Relaxed structures: Au3Ir on amorphous HfSiO4

The learned potential PET-MAD made the oxide and the electrode by melting and quenching. DFT then relaxed the atoms toward forces of 0.1 eV/Å.

A periodic stack of oxide and electrode (Au56Hf19Ir19O76Si19), relaxed in r2SCAN:
189
Lattice="10.5 0 0 0 10.5 0 0 0 27.2341" pbc="T T T"
O 4.398 2.634 0
Si 2.807 2.984 0.025
O 6.387 4.274 0.067
O 2.383 4.562 0.089
Si 5.551 5.68 0.114
O 2.487 7.28 0.116
Si 6.012 2.7 0.223
Si 1.974 8.809 0.227
O 6.47 6.885 0.618
O 9.687 5.275 0.736
O 5.721 9.652 0.832
Si 9.451 9.185 0.913
Si 2.78 5.888 0.952
O 2.953 9.756 1.123
O 4.355 5.648 1.233
O 0.6 8.941 1.163
O 2.288 2.299 1.419
O 6.632 2.168 1.605
O 9.414 0.093 1.739
O 9.682 2.615 1.731
O 8.659 8.066 1.714
Si 4.416 9.842 1.828
Hf 6.734 8.118 2.122
O 1.903 5.989 2.282
Hf 9.955 4.375 2.47
Hf 8.206 1.652 2.653
O 4.58 8.493 2.744
O 4.484 0.612 2.771
Si 2.332 2.606 2.994
Hf 0.584 10.398 2.987
O 7.272 9.989 3.135
O 1.214 3.715 3.35
O 2.013 1.159 3.726
O 3.74 3.011 3.681
O 8.457 3.59 3.695
O 6.415 7.02 3.746
O 9.746 0.892 4.147
O 10.302 5.833 4.122
O 4.038 5.805 4.191
O 0.631 8.972 4.161
Hf 1.966 5.638 4.277
O 7.049 1.581 4.546
Hf 4 0.815 4.71
Hf 4.311 7.912 4.717
Si 6.975 10.426 4.666
O 5.51 9.895 5.081
Si 6.665 6.421 5.242
O 2.439 7.339 5.18
Hf 4.308 4.071 5.354
O 6.393 4.793 5.391
O 3.079 9.666 5.407
Hf 7.949 3.334 5.63
Si 9.614 6.116 5.586
O 8.173 6.849 5.557
Si 9.442 0.524 5.743
O 8.157 10.001 5.698
O 2.469 4.422 5.779
O 4.576 2.184 5.985
O 5.538 7.194 6.106
Hf 1.321 8.76 6.099
O 9.298 4.648 6.189
O 0.115 7.098 6.385
O 0.223 10.376 6.425
O 9.026 1.898 6.457
Au 6.775 3.534 8.562
Au 3.895 2.887 8.672
Au 4.665 5.597 8.685
Au 2.642 7.872 8.667
Au 6.108 0.751 8.751
Au 1.862 4.989 8.813
Au 10.256 6.976 8.772
Au 5.516 8.442 8.761
Au 3.297 0.088 8.886
Au 7.444 6.306 8.874
Au 8.246 9.067 8.919
Au 8.852 1.328 9.015
Au 1.071 2.211 8.983
Au 9.513 4.231 8.982
Au 0.527 9.744 9.201
Au 5.506 2.531 10.998
Au 4.319 7.36 11.071
Au 2.738 1.863 11.192
Au 3.368 4.623 11.204
Au 1.621 6.828 11.163
Au 5.223 10.134 11.186
Au 6.761 5.045 11.341
Ir 9.369 6.787 11.271
Ir 7.052 7.875 11.342
Ir 0.027 1.059 11.352
Au 8.305 2.748 11.396
Ir 8.126 10.296 11.421
Au 0.27 4.16 11.476
Ir 2.422 9.608 11.523
Ir 10.379 9.02 11.858
Au 6.478 1.413 13.306
Au 5.286 6.303 13.425
Ir 7.984 6.531 13.395
Au 4.587 3.68 13.494
Ir 0.077 6.074 13.537
Au 4.433 8.879 13.497
Ir 7.279 9.201 13.537
Ir 1.161 0.293 13.57
Ir 9.104 0.877 13.574
Au 3.821 1.003 13.573
Au 1.713 2.992 13.553
Ir 2.592 5.705 13.653
Ir 1.695 8.232 13.664
Au 9.038 3.787 13.871
Ir 9.56 8.378 14.174
Au 6.787 4.652 15.288
Ir 0.052 1.455 15.638
Ir 7.909 2 15.636
Au 6.423 7.586 15.734
Au 5.827 10.354 15.69
Au 0.646 4.119 15.756
Ir 1.454 6.71 15.776
Ir 0.815 9.359 15.804
Ir 8.759 10.06 15.846
Au 5.077 2.523 15.891
Au 4.065 5.633 15.923
Au 9.081 6.253 15.933
Au 3.578 8.592 16.044
Au 2.761 0.88 16.07
Au 8.391 3.882 17.684
Au 9.863 8.408 18.017
Au 7.251 9.412 18.001
Au 9.225 1.125 18.137
Au 5.588 4.393 18.12
Au 6.46 1.657 18.181
Au 0.841 2.879 18.245
Au 0.125 5.661 18.219
Au 2.806 4.955 18.343
Au 7.612 6.587 18.251
Au 4.811 7.084 18.263
Au 2.069 7.753 18.335
Au 1.367 0.042 18.375
Au 3.621 2.278 18.38
Au 4.236 10.048 18.395
Au 5.867 8.622 20.133
O 8.652 3.194 20.448
O 8.381 5.864 20.791
O 1.365 1.14 20.89
Hf 9.942 1.786 21.045
O 9.3 10.434 20.989
O 6.219 4.219 21.179
Si 7.818 4.34 21.188
O 3.067 2.97 21.852
O 6.853 9.937 21.881
O 5.254 1.551 22.142
Si 2.03 1.822 22.197
Si 8.994 6.055 22.313
Si 8.37 10.377 22.299
O 0.075 6.276 22.438
Hf 4.894 3.499 22.486
O 8.445 1.504 22.715
O 0.587 2.569 22.737
O 8.487 4.511 22.73
Si 5.644 0.144 22.751
O 4.473 9.562 22.894
O 8.164 7.148 23.143
O 2.388 0.849 23.457
O 8.926 9.527 23.509
O 3.791 4.843 23.633
O 5.722 6.603 23.648
O 1.146 8.691 23.655
O 6.17 3.375 24.033
Hf 1.171 6.633 24.036
O 6.439 0.479 24.181
Hf 2.957 9.533 24.183
O 3.172 7.264 24.318
Si 4.37 6.124 24.395
Si 7.107 7.047 24.375
Hf 7.615 2.286 24.503
Hf 0.494 2.671 24.791
O 0.67 4.822 24.914
O 10.125 0.933 25.034
Hf 10.193 9.439 24.974
O 6.795 8.414 25.173
O 9.118 3.386 25.395
O 7.715 5.968 25.412
O 10.309 7.198 25.38
O 4.262 9.898 25.667
O 2.019 2.385 26.009
Hf 9.476 5.373 26.038
O 4.771 5.914 25.951
O 1.627 9.443 26.034
Hf 6.108 10.027 25.996
O 6.712 1.684 26.341
O 8.997 9.388 26.642

A periodic stack of oxide and electrode (Au56Hf19Ir19O76Si19), relaxed in r2SCAN:
189
Lattice="10.5 0 0 0 10.5 0 0 0 27.0669" pbc="T T T"
O 5.985 6.636 0.13
O 9.25 8.361 0.134
O 9.473 0.81 0.397
O 6.531 9.179 0.403
Si 5.686 0.027 0.726
O 4.403 4.591 0.842
O 2.026 8.755 0.756
Hf 2.592 0.356 1.172
Si 6.06 7.82 1.245
O 9.364 6.135 1.305
O 2.332 6.336 1.306
O 3.113 2.192 1.545
O 0.568 3.899 1.503
O 6.856 3.924 1.688
Hf 2.481 4.105 1.712
O 4.602 8.095 1.842
Si 9.709 0.898 2.017
O 5.623 0.407 2.255
O 7.226 7.583 2.293
O 0.832 0.678 2.386
Hf 9.386 4.275 2.468
Hf 9.074 8.116 2.501
O 8.975 10.057 2.546
O 9.178 2.29 2.615
Hf 2.722 7.793 2.68
O 3.018 9.871 2.981
Si 6.286 4.343 3.181
O 5.434 5.738 3.199
O 0.73 8.063 3.222
O 2.588 4.286 3.63
O 5.471 3.129 3.838
O 10.324 5.153 3.938
O 7.678 4.654 4.017
Hf 5.142 10.075 4.025
Hf 1.81 0.491 4.346
O 3.445 6.984 4.3
Si 5.056 6.739 4.473
O 9.088 8.052 4.484
O 5.641 8.246 4.486
O 1.365 2.297 4.807
Si 0.16 8.248 4.797
O 3.699 0.67 5.012
O 6.286 0.61 5.113
Si 2.273 3.626 5.084
O 0.725 9.67 5.309
Si 0.107 5.513 5.498
Hf 5.244 2.244 5.6
O 0.68 7.027 5.696
O 5.677 5.981 5.753
O 3.585 3.326 5.928
O 1.321 4.571 6.027
Hf 7.35 4.998 6.107
O 6.767 3.219 6.405
O 9.282 5.303 6.362
Au 9.036 1.627 8.02
Au 1.371 1.286 8.246
Au 4.09 1.149 8.403
Au 1.314 3.958 8.434
Au 6.658 0.149 8.54
Au 1.358 9.095 8.492
Au 4.09 8.986 8.738
Au 9.188 9.459 8.788
Au 4.367 6.348 8.91
Au 6.697 8.025 8.904
Au 6.654 2.758 9.046
Au 6.968 5.403 8.971
Au 9.396 6.782 9.133
Au 3.966 3.688 9.192
Au 1.609 6.547 9.17
Au 9.298 3.96 9.64
Au 10.134 1.143 10.387
Au 2.487 10.452 10.643
Au 5.326 1.103 11.05
Ir 1.226 3.912 11.076
Ir 3.247 5.531 11.249
Au 7.35 9.565 11.26
Au 5.787 4.213 11.369
Ir 10.041 8.519 11.38
Au 4.356 8.551 11.525
Au 7.687 6.761 11.607
Au 7.85 2.378 11.712
Ir 10.263 5.919 11.728
Ir 3.432 2.942 11.947
Ir 1.826 7.406 11.974
Ir 1.274 1.654 12.395
Ir 9.328 0.284 12.813
Au 5.284 6.375 12.911
Ir 10.018 3.513 13.029
Ir 1.149 9.679 13.08
Au 3.756 0.461 13.241
Ir 1.679 5.005 13.416
Au 7.514 4.735 13.485
Au 6.471 0.539 13.578
Ir 9.597 8.307 13.944
Au 6.87 8.361 13.933
Au 5.243 2.953 14.127
Ir 9.875 5.844 14.329
Ir 2.439 2.811 14.388
Ir 1.452 7.436 14.44
Au 4.082 8.388 14.383
Ir 8.28 2.363 14.589
Ir 0.176 1.391 14.689
Au 3.787 5.44 15.033
Ir 8.667 10.299 15.28
Au 2.281 10.31 15.488
Au 8.031 7.009 16.038
Au 6.279 4.676 16.084
Au 1.347 4.874 16.283
Au 9.016 4.428 16.416
Au 6.188 9.754 16.362
Au 10.327 8.547 16.561
Au 6.421 1.963 16.713
Au 5.281 7.216 16.684
Au 3.94 3.123 16.83
Ir 9.251 1.736 16.853
Au 2.671 7.931 16.922
Au 1.458 2.038 17.141
Au 3.993 0.446 17.555
Au 3.369 5.503 18.221
Au 1.466 9.95 18.359
Au 7.569 0.301 18.62
Au 0.837 6.726 18.583
Au 0.207 4.024 18.722
Au 6.979 8.136 18.704
Au 7.947 3.292 18.811
Au 6.095 5.497 18.766
Au 8.757 6.028 19.049
Au 9.549 8.884 19.212
Au 10.091 1.266 19.294
O 2.379 2.452 20.459
O 5.037 3.327 20.489
O 4.402 0.712 20.595
O 3.396 8.658 20.643
Si 3.926 2.228 20.804
O 7.678 2.845 21.404
O 2.191 6.204 21.487
Si 3.351 7.328 21.499
O 4.858 6.705 21.622
O 10.216 1.819 21.823
Hf 3.926 9.996 22.08
Hf 1.538 2.089 22.212
Hf 6.024 3.376 22.204
O 8.282 10.192 22.444
O 1.95 0.111 22.63
O 3.88 2.277 22.559
Hf 8.498 1.62 22.71
O 5.777 9.512 22.739
O 6.824 5.319 22.842
Si 1.504 5.584 22.831
O 1.72 3.994 22.942
Si 5.384 6.074 23.014
O 10.491 6.066 22.99
O 3.115 8.083 22.999
O 4.545 4.669 23.103
Si 7.294 9.198 23.23
O 7.803 7.68 23.278
O 6.417 1.826 23.469
Hf 8.674 5.916 23.705
O 8.808 3.784 23.869
O 2.469 5.937 24.142
O 3.878 10.374 24.25
O 4.96 7.023 24.267
O 1.77 2.002 24.395
Hf 3.471 3.62 24.45
Si 3.325 7.316 24.504
Hf 1.82 10.286 24.658
O 8.767 1.436 24.822
O 7.206 9.758 24.829
Hf 5.554 0.637 24.854
O 10.438 9.774 24.933
Si 8.88 2.995 25.293
O 2.38 8.385 25.345
O 4.637 2.326 25.449
O 5.144 4.695 25.617
O 8.823 6.186 25.626
Si 1.293 2.497 25.928
O 10.334 3.139 25.979
Hf 8.908 10.077 26.07
O 7.683 3.496 26.226
O 2.349 3.685 26.207
O 3.492 6.673 26.258
O 0.694 6.732 26.439
O 1.573 0.981 26.52
O 6.438 1.165 26.85
Si 4.734 5.727 26.797
Si 9.637 6.784 26.892
Hf 5.955 3.226 27.045
Si 2.077 7.358 26.993
O 4.243 10.448 27.052

A periodic stack of oxide and electrode (Au56Hf19Ir19O76Si19), relaxed in r2SCAN:
189
Lattice="10.5 0 0 0 10.5 0 0 0 27.6642" pbc="T T T"
O 3.815 9.863 0.015
O 9.279 3.43 0.067
Si 8.877 8.765 0.27
O 1.934 3.024 0.524
O 5.493 7.572 0.509
O 8.585 10.366 0.539
Hf 7.525 4.085 0.677
O 1.238 0.239 0.87
O 4.286 1.654 1.127
Hf 0.152 4.251 1.149
O 2.592 7.788 1.183
O 7.099 2.075 1.544
Si 7.595 0.498 1.642
O 8.697 7.849 1.581
Hf 4.728 8.879 1.749
O 6.253 10.129 1.83
Hf 2.168 1.556 1.938
O 5.767 4.414 1.97
O 8.804 4.948 1.997
O 0.641 6.111 2.334
O 0.418 2.667 2.515
Si 1.981 7.052 2.522
Hf 5.309 2.536 2.736
O 3.279 10.112 2.712
O 8.537 0.437 3.027
O 3.234 6.211 3.127
Hf 9.077 6.64 3.093
O 3.323 2.788 3.281
O 5.364 7.927 3.37
O 1.402 8.37 3.383
Hf 5.202 5.76 3.544
O 7.191 6.291 3.834
O 1.506 0.731 3.95
Si 2.23 9.704 3.899
O 5.374 1.151 4.115
Hf 9.966 1.994 4.191
O 8.708 8.419 4.165
O 8.234 2.88 4.416
Si 8.586 10 4.4
O 5.744 3.865 4.462
O 9.787 5.712 4.93
Hf 6.611 7.97 5.093
O 9.697 0.294 5.221
Hf 2.631 2.483 5.153
O 7.154 10.002 5.151
O 2.905 9.281 5.283
O 0.638 3.054 5.392
Si 7.027 3.379 5.39
O 4.987 6.571 5.483
O 2.852 4.205 5.932
Hf 5.472 0.581 5.956
O 1.897 6.771 6.036
Hf 1.046 5.073 6.244
Si 8.748 5.761 6.23
O 3.639 1.315 6.346
O 7.61 4.613 6.251
O 6.571 2.193 6.391
O 7.949 7.165 6.407
Hf 3.586 7.734 6.36
O 5.289 9.013 6.361
O 9.865 5.487 7.372
Au 8.782 8.758 7.932
Au 3.85 3.253 8.569
Au 2.736 0.668 8.663
Au 3.588 5.875 8.743
Au 6.232 8.813 8.919
Au 0.888 8.872 8.878
Au 6.476 3.307 8.971
Au 1.283 3.751 9.037
Au 6.262 6.069 8.96
Au 7.922 0.817 9.083
Au 0.1 1.005 9.081
Au 3.515 8.518 9.148
Au 9.125 3.375 9.242
Au 5.281 0.772 9.52
Au 9.06 6.386 9.498
Au 1.324 6.499 10.096
Ir 9.208 9.282 10.439
Ir 7.256 7.64 11.119
Au 3.833 2.579 11.209
Au 7.274 4.759 11.213
Ir 2.993 10.452 11.275
Au 1.012 2.053 11.504
Au 10.171 4.682 11.458
Ir 5.101 8.893 11.561
Au 6.611 2.086 11.69
Au 4.898 6.246 11.774
Au 2.585 4.892 12.055
Ir 2.668 7.937 12.127
Ir 0.643 9.644 12.119
Au 9.026 0.916 12.179
Ir 9.387 7.836 12.479
Ir 4.905 0.476 13.105
Au 7.224 9.492 13.179
Au 8.538 3.466 13.338
Au 5.096 3.973 13.322
Ir 0.687 6.368 13.363
Au 7.282 6.278 13.479
Ir 2.928 2.09 13.701
Ir 0.826 3.736 13.788
Ir 2.597 9.974 13.782
Ir 0.572 1.056 14.109
Ir 4.71 8.552 14.116
Ir 0.275 8.766 14.504
Au 6.685 1.84 14.677
Ir 2.542 7.464 14.725
Au 8.698 0.018 15.207
Au 9.26 5.582 15.261
Ir 1.443 5.323 15.613
Au 4.159 5.492 15.596
Au 6.737 4.424 15.659
Au 9.45 2.732 15.823
Ir 4.391 2.796 15.778
Ir 1.798 2.712 15.909
Au 6.415 7.215 15.894
Au 6.054 10.043 16.044
Au 3.337 0.342 16.36
Au 8.941 8.057 16.509
Au 0.548 0.207 16.7
Au 3.977 8.212 16.826
Au 1.133 7.782 16.993
Au 5.951 1.769 18.035
Au 10.287 5.492 17.961
Au 8.667 0.978 18.189
Au 8.117 3.647 18.167
Au 2.65 5.406 18.219
Au 0.461 2.753 18.337
Au 5.379 4.519 18.304
Au 3.251 2.614 18.379
Au 7.63 6.339 18.365
Au 7.208 9.165 18.513
Au 10.133 9.103 18.915
Au 4.573 9.995 18.951
Au 1.896 0.29 19.105
Au 5.074 7.122 19.102
Au 2.458 8.086 19.346
O 0.499 4.553 20.724
O 8.854 6.528 21.064
O 7.597 9.382 21.083
O 3.026 3.22 21.176
O 8.497 3.896 21.155
Si 9.57 5.089 21.363
O 5.439 0.515 21.726
Si 1.788 4.162 21.679
O 7.9 1.46 21.892
O 6.022 3.349 21.862
Si 7.005 0.11 21.962
Hf 4.498 2.24 22.241
Si 7.587 3.031 22.161
O 2.333 5.596 22.208
Hf 7.928 7.811 22.302
O 1.17 3.325 22.945
O 9.898 5.172 22.925
O 6.235 7.06 22.957
O 2.204 8.14 22.958
O 2.556 1.215 23.472
Si 2.33 6.609 23.461
O 7.278 9.884 23.451
O 7.939 3.388 23.713
O 9.234 7.56 23.763
O 3.661 3.411 23.869
Si 2.156 2.711 24.045
Hf 2.65 9.756 23.985
O 5.59 1.744 24.108
Si 9.931 6.152 24.187
O 3.818 6.436 24.152
Si 5.431 6.524 24.255
O 4.497 9.533 24.439
O 6.074 4.999 24.539
O 1.05 6.31 24.482
Hf 6.047 0.016 24.916
Si 7.604 4.351 24.969
O 8.849 5.375 25.2
O 1.612 3.013 25.52
Hf 4.929 3.253 25.497
O 5.835 7.348 25.572
O 1.825 9.523 25.634
O 3.937 1.661 26.211
O 6.945 3.433 26.183
O 3.667 4.339 26.542
Si 2.125 3.914 26.819
O 6.057 0.496 26.859
O 7.731 8.334 26.852
Si 6.557 7.214 27.038
O 1.097 5.084 27.223
O 7.143 5.753 27.337
Si 4.544 0.779 27.419
O 10.356 8.531 27.375
Hf 1.702 9.154 27.57
